Relaxed point defects in MgCd7O8 (P3m1)

Each is one defect in a periodic cell, named by the atoms that it adds and removes. Nearby atoms may have rearranged, and its site needn't be the most stable one. Unless it was free, the lattice is the bulk crystal's, which may come from another functional.

One interstitial Cd atom (Cd85Mg12O96, charge +2), relaxed in r2SCAN:
193
Lattice="7.1838 -12.4427 0 -7.1838 -12.4427 0 0 0 -16.7907" pbc="T T T"
Cd 3.608 -12.406 -16.76
Cd -3.605 -12.404 -16.742
Mg 0 -12.415 -16.68
Cd -1.842 -9.324 -16.666
Cd 1.84 -9.328 -16.661
Cd 0.003 -6.162 -16.711
O -3.579 -6.266 -14.852
O 3.582 -6.259 -14.851
O -0.002 -0.01 -14.848
O 0.001 -18.63 -14.671
O 0 -12.415 -14.727
O -1.771 -15.551 -14.629
O 1.774 -15.548 -14.627
O 3.58 -12.409 -14.557
O -5.336 -9.336 -14.629
O 5.34 -9.338 -14.626
O -1.773 -3.132 -14.648
O 1.773 -3.132 -14.648
O -3.575 -12.407 -14.536
O -1.81 -9.333 -14.467
O 1.811 -9.333 -14.46
O 0.003 -6.226 -14.5
Cd 0.001 -20.732 -14.123
Cd -1.847 -17.657 -14.068
Cd 1.852 -17.656 -14.075
Cd -3.603 -14.53 -14.036
Cd 0 -14.467 -13.972
Cd 3.605 -14.526 -14.035
Cd -5.454 -11.427 -14.016
Cd 5.449 -11.428 -14.008
Cd -1.864 -5.209 -14.004
Cd 1.866 -5.207 -13.999
Cd -0.001 -2.03 -14.015
Cd -1.749 -11.43 -13.868
Cd 1.758 -11.436 -13.879
Cd -3.605 -8.231 -13.895
Cd 3.609 -8.227 -13.903
Cd -0.001 -8.298 -13.836
O 0.001 -20.709 -11.907
O 1.95 -17.709 -11.852
O -1.944 -17.709 -11.845
O -3.603 -14.513 -11.827
O 3.608 -14.51 -11.826
O -5.547 -11.499 -11.797
O 5.545 -11.498 -11.79
O -1.936 -5.265 -11.787
O 1.943 -5.264 -11.782
O 0.002 -1.907 -11.799
O 0.002 -14.331 -11.746
O 1.658 -11.473 -11.651
O -3.591 -8.118 -11.667
O 3.597 -8.116 -11.677
O -1.651 -11.466 -11.637
O -0.002 -8.313 -11.599
Cd -1.776 -21.799 -11.289
Cd 1.775 -21.802 -11.294
Cd 0.004 -18.609 -11.302
Cd -1.776 -15.579 -11.291
Cd 1.781 -15.579 -11.294
Mg -3.581 -18.621 -11.206
Mg 3.588 -18.616 -11.21
Cd -3.625 -12.419 -11.231
Cd 3.623 -12.419 -11.215
Cd 0.003 -6.143 -11.214
Cd -1.757 -3.126 -11.241
Cd 1.76 -3.124 -11.241
Mg 0 -0.012 -11.208
Mg 0.007 -12.446 -11.131
Cd -1.857 -9.344 -11.073
Cd 1.862 -9.348 -11.099
O -3.576 -18.573 -9.26
O 3.58 -18.559 -9.264
O 0.002 -0.013 -9.258
O 0.012 -12.465 -9.166
O -1.759 -21.816 -9.074
O 1.756 -21.817 -9.079
O 0.003 -18.621 -9.078
O -1.799 -15.565 -9.075
O 1.804 -15.564 -9.079
O -3.611 -12.422 -9.001
O 3.611 -12.422 -8.985
O 0.005 -6.188 -8.976
O -1.759 -3.125 -9.023
O 1.763 -3.124 -9.023
O -1.887 -9.318 -8.756
O 1.892 -9.328 -8.808
Cd -3.751 -8.141 -8.567
Cd -0.002 -20.701 -8.456
Cd -3.601 -14.531 -8.453
Cd 0.003 -14.541 -8.482
Cd 0.017 -8.281 -8.482
Cd 3.737 -8.154 -8.546
Cd -1.812 -17.628 -8.394
Cd 1.813 -17.622 -8.392
Cd 3.604 -14.534 -8.448
Cd -1.762 -11.486 -8.428
Cd 1.77 -11.472 -8.396
Cd -5.461 -11.439 -8.403
Cd 5.464 -11.439 -8.402
Cd -1.842 -5.199 -8.377
Cd 1.851 -5.197 -8.378
Cd 0.001 -2.013 -8.4
O 0.005 -20.696 -6.253
O -3.795 -8.006 -6.297
O 3.801 -8.009 -6.287
O -1.92 -17.683 -6.18
O 1.928 -17.683 -6.18
O -3.588 -14.493 -6.232
O 0.005 -14.483 -6.249
O 3.595 -14.497 -6.227
O -5.529 -11.491 -6.18
O 5.536 -11.491 -6.177
O 0.012 -8.431 -6.184
O -1.926 -5.297 -6.158
O 1.936 -5.295 -6.158
O 0.004 -1.9 -6.178
O -1.566 -11.443 -6.141
O 1.574 -11.438 -6.117
Cd -2.103 -9.226 -6.106
Cd 2.124 -9.226 -6
Mg 0.006 -12.666 -5.689
Cd -3.574 -12.388 -5.653
Cd -1.758 -3.133 -5.657
Cd 1.767 -3.13 -5.658
Cd -1.743 -21.803 -5.624
Cd 1.759 -21.802 -5.628
Mg -3.554 -18.61 -5.593
Cd 0.004 -18.614 -5.623
Mg 3.563 -18.61 -5.595
Cd -1.797 -15.576 -5.611
Cd 1.804 -15.578 -5.606
Cd 3.586 -12.395 -5.646
Cd 0.005 -6.26 -5.647
Mg 0.004 -0.007 -5.591
Cd -0.023 -10.256 -4.685
O -0.006 -12.347 -3.684
O 0.001 -24.872 -3.64
O 1.718 -9.38 -3.556
O -3.586 -6.231 -3.644
O 3.586 -6.236 -3.642
O -1.723 -9.382 -3.541
O 0 -18.633 -3.406
O -1.759 -15.529 -3.394
O 1.756 -15.531 -3.39
O -3.602 -12.406 -3.446
O 3.596 -12.405 -3.439
O -5.349 -9.337 -3.417
O 5.342 -9.336 -3.414
O 0.002 -6.188 -3.441
O -1.777 -3.122 -3.439
O 1.778 -3.121 -3.44
Cd -3.526 -8.272 -2.863
Cd -0.002 -20.739 -2.831
Cd -1.854 -17.645 -2.81
Cd 1.853 -17.647 -2.806
Cd -3.609 -14.506 -2.838
Cd 3.607 -14.509 -2.842
Cd -0.002 -14.407 -2.765
Cd -5.447 -11.43 -2.781
Cd 5.446 -11.431 -2.784
Cd 3.523 -8.271 -2.845
Cd -1.844 -5.204 -2.803
Cd 1.846 -5.201 -2.803
Cd 0 -2.016 -2.823
Cd -1.855 -11.465 -2.637
Cd 1.84 -11.463 -2.647
Cd -0.002 -8.168 -2.628
O 0 -20.742 -0.621
O -1.962 -17.702 -0.591
O 1.965 -17.7 -0.587
O -3.588 -14.482 -0.628
O 3.592 -14.488 -0.632
O 0 -14.29 -0.558
O -5.524 -11.479 -0.564
O 5.529 -11.479 -0.57
O -3.545 -8.136 -0.645
O 3.547 -8.138 -0.633
O -1.92 -5.278 -0.581
O 1.925 -5.276 -0.582
O 0.002 -1.89 -0.608
O -1.647 -11.459 -0.478
O 1.646 -11.459 -0.485
O 0.002 -8.297 -0.484
Cd 0.001 -18.614 -0.093
Cd -1.766 -15.555 -0.055
Cd 1.768 -15.552 -0.054
Cd -5.329 -9.321 -0.06
Cd 5.334 -9.325 -0.056
Cd -1.764 -3.12 -0.072
Cd 1.768 -3.119 -0.071
Mg 0.001 -24.878 -0.006
Mg -3.574 -6.237 -0.018
Mg 3.578 -6.234 -0.016

One interstitial O atom (Cd84Mg12O97, charge -2), relaxed in r2SCAN:
193
Lattice="7.1838 -12.4427 0 -7.1838 -12.4427 0 0 0 -16.7907" pbc="T T T"
Mg 0 -24.727 -16.777
Mg -3.46 -18.736 -16.78
Mg 3.459 -18.736 -16.778
O 0 -12.439 -14.878
O 0 -24.759 -14.82
O -3.487 -18.72 -14.823
O 3.486 -18.72 -14.822
O -1.766 -15.553 -14.669
O 1.765 -15.553 -14.669
O -3.58 -12.413 -14.669
O 3.579 -12.412 -14.669
O -1.815 -9.353 -14.67
O 1.814 -9.353 -14.67
O -0.001 -6.188 -14.691
O -1.77 -3.123 -14.692
O 1.768 -3.123 -14.692
O -0.001 -18.648 -14.64
O -5.376 -9.335 -14.64
O 5.375 -9.335 -14.64
Cd -1.884 -5.232 -14.193
Cd 1.883 -5.233 -14.193
Cd -0.001 -1.968 -14.195
Cd -3.611 -14.525 -14.137
Cd 3.609 -14.524 -14.137
Cd -0.001 -8.272 -14.138
Cd 0 -20.735 -14.048
Cd -1.811 -17.622 -14.015
Cd 1.809 -17.622 -14.015
Cd -0.001 -14.449 -14.049
Cd -5.393 -11.416 -14.015
Cd -1.742 -11.434 -14.049
Cd 1.74 -11.434 -14.049
Cd 5.392 -11.415 -14.015
Cd -3.584 -8.28 -14.016
Cd 3.582 -8.279 -14.016
O -3.582 -14.508 -11.905
O 3.583 -14.508 -11.905
O 0 -8.303 -11.906
O -1.964 -5.278 -11.916
O 1.964 -5.278 -11.916
O 0 -1.877 -11.917
O 0 -20.735 -11.827
O -1.932 -17.704 -11.799
O 1.932 -17.703 -11.799
O 0 -14.334 -11.822
O -5.525 -11.48 -11.798
O -1.641 -11.492 -11.822
O 1.641 -11.492 -11.822
O 5.525 -11.48 -11.798
O -3.593 -8.134 -11.799
O 3.593 -8.134 -11.8
Cd 0 -6.165 -11.414
Cd -1.749 -3.134 -11.414
Cd 1.749 -3.134 -11.415
Mg -3.592 -18.66 -11.271
Mg 3.593 -18.66 -11.271
Cd -1.772 -15.556 -11.29
Cd 1.772 -15.556 -11.29
Cd -3.585 -12.415 -11.29
Cd 3.585 -12.415 -11.29
Cd -1.813 -9.346 -11.291
Cd 1.814 -9.346 -11.291
Mg 0 0.002 -11.271
Cd 0 -18.625 -11.248
Mg 0 -12.439 -11.226
Cd -5.357 -9.346 -11.248
Cd 5.357 -9.345 -11.248
O 0 -24.874 -9.315
O -3.583 -18.667 -9.315
O 3.583 -18.667 -9.315
O 0 -12.44 -9.271
O 0 -6.199 -9.184
O -1.778 -3.119 -9.184
O 1.777 -3.119 -9.184
O -1.767 -15.567 -9.073
O 1.767 -15.567 -9.073
O -3.592 -12.408 -9.073
O 3.592 -12.408 -9.073
O -1.825 -9.346 -9.073
O 1.824 -9.346 -9.074
O 0 -18.632 -9.029
O -5.362 -9.345 -9.029
O 5.361 -9.345 -9.029
Cd 0 -20.736 -8.459
Cd -3.606 -14.523 -8.531
Cd 3.606 -14.523 -8.531
Cd 0 -8.278 -8.531
Cd -1.831 -5.202 -8.536
Cd 1.83 -5.202 -8.536
Cd 0 -2.033 -8.536
Cd -1.862 -17.653 -8.432
Cd 1.862 -17.652 -8.432
Cd -0.001 -14.461 -8.431
Cd -5.445 -11.448 -8.433
Cd -1.752 -11.43 -8.431
Cd 1.751 -11.43 -8.431
Cd 5.444 -11.448 -8.432
Cd -3.583 -8.222 -8.433
Cd 3.582 -8.222 -8.433
O -3.578 -14.505 -6.333
O 3.579 -14.506 -6.332
O 0 -8.309 -6.333
O -1.946 -5.268 -6.335
O 1.947 -5.269 -6.336
O 0.001 -1.896 -6.336
O 0 -20.735 -6.247
O -1.957 -17.714 -6.212
O 1.958 -17.713 -6.212
O 0 -14.344 -6.215
O -5.545 -11.497 -6.213
O -1.648 -11.488 -6.215
O 1.649 -11.488 -6.215
O 5.545 -11.498 -6.212
O -3.588 -8.108 -6.213
O 3.589 -8.108 -6.213
Cd 0.001 -6.174 -5.752
Cd -1.757 -3.129 -5.751
Cd 1.758 -3.129 -5.753
Cd 0 -18.618 -5.671
Cd -1.785 -15.561 -5.671
Cd 1.785 -15.561 -5.671
Cd -3.595 -12.425 -5.67
Cd 3.596 -12.425 -5.67
Cd 5.351 -9.35 -5.671
Cd -5.35 -9.35 -5.671
Cd -1.81 -9.333 -5.671
Cd 1.811 -9.333 -5.671
Mg 0 -12.44 -5.626
Mg -3.551 -6.195 -5.623
Mg 3.552 -6.196 -5.623
Mg 0 -0.042 -5.623
O 0 -12.44 -3.672
O -3.503 -6.167 -3.667
O 3.504 -6.167 -3.667
O 0 -0.096 -3.667
O -5.344 -15.525 -3.601
O 5.345 -15.525 -3.6
O -0.001 -6.269 -3.601
O 0 -18.624 -3.457
O -1.765 -15.565 -3.46
O 1.765 -15.565 -3.46
O -3.589 -12.406 -3.46
O 3.589 -12.406 -3.46
O -5.355 -9.347 -3.458
O -1.824 -9.348 -3.46
O 1.824 -9.348 -3.46
O 5.354 -9.348 -3.457
Cd 0 -20.736 -2.893
Cd -1.889 -17.665 -2.857
Cd 1.889 -17.664 -2.856
Cd -3.604 -14.521 -2.873
Cd 3.604 -14.521 -2.872
Cd -5.469 -11.463 -2.855
Cd 5.468 -11.464 -2.856
Cd -0.001 -8.279 -2.873
Cd -3.58 -8.191 -2.856
Cd 3.579 -8.191 -2.857
Cd 0 -14.462 -2.833
Cd -1.751 -11.429 -2.833
Cd 1.75 -11.429 -2.834
Cd -1.724 -5.14 -2.71
Cd 1.723 -5.14 -2.712
Cd 0.001 -2.152 -2.71
O 0 -4.144 -1.561
O 0 -20.733 -0.681
O -3.633 -14.536 -0.657
O 3.634 -14.536 -0.657
O 0 -8.246 -0.658
O -1.891 -17.713 -0.634
O 1.89 -17.713 -0.634
O 0 -14.345 -0.612
O -1.651 -11.486 -0.612
O 1.651 -11.486 -0.612
O -5.514 -11.438 -0.633
O 5.514 -11.437 -0.633
O -3.624 -8.164 -0.634
O 3.624 -8.163 -0.634
O -2.144 -5.383 -0.471
O 2.143 -5.382 -0.472
O 0.001 -1.666 -0.47
Cd -0.001 -6.042 -0.184
Cd -1.642 -3.195 -0.185
Cd 1.643 -3.195 -0.184
Cd 0 -18.638 -0.075
Cd -1.795 -15.57 -0.109
Cd 1.795 -15.57 -0.108
Cd -3.61 -12.427 -0.108
Cd 3.61 -12.427 -0.108
Cd -5.37 -9.338 -0.075
Cd -1.816 -9.319 -0.109
Cd 1.816 -9.318 -0.109
Cd 5.37 -9.337 -0.075
Mg 0 -12.439 -0.042
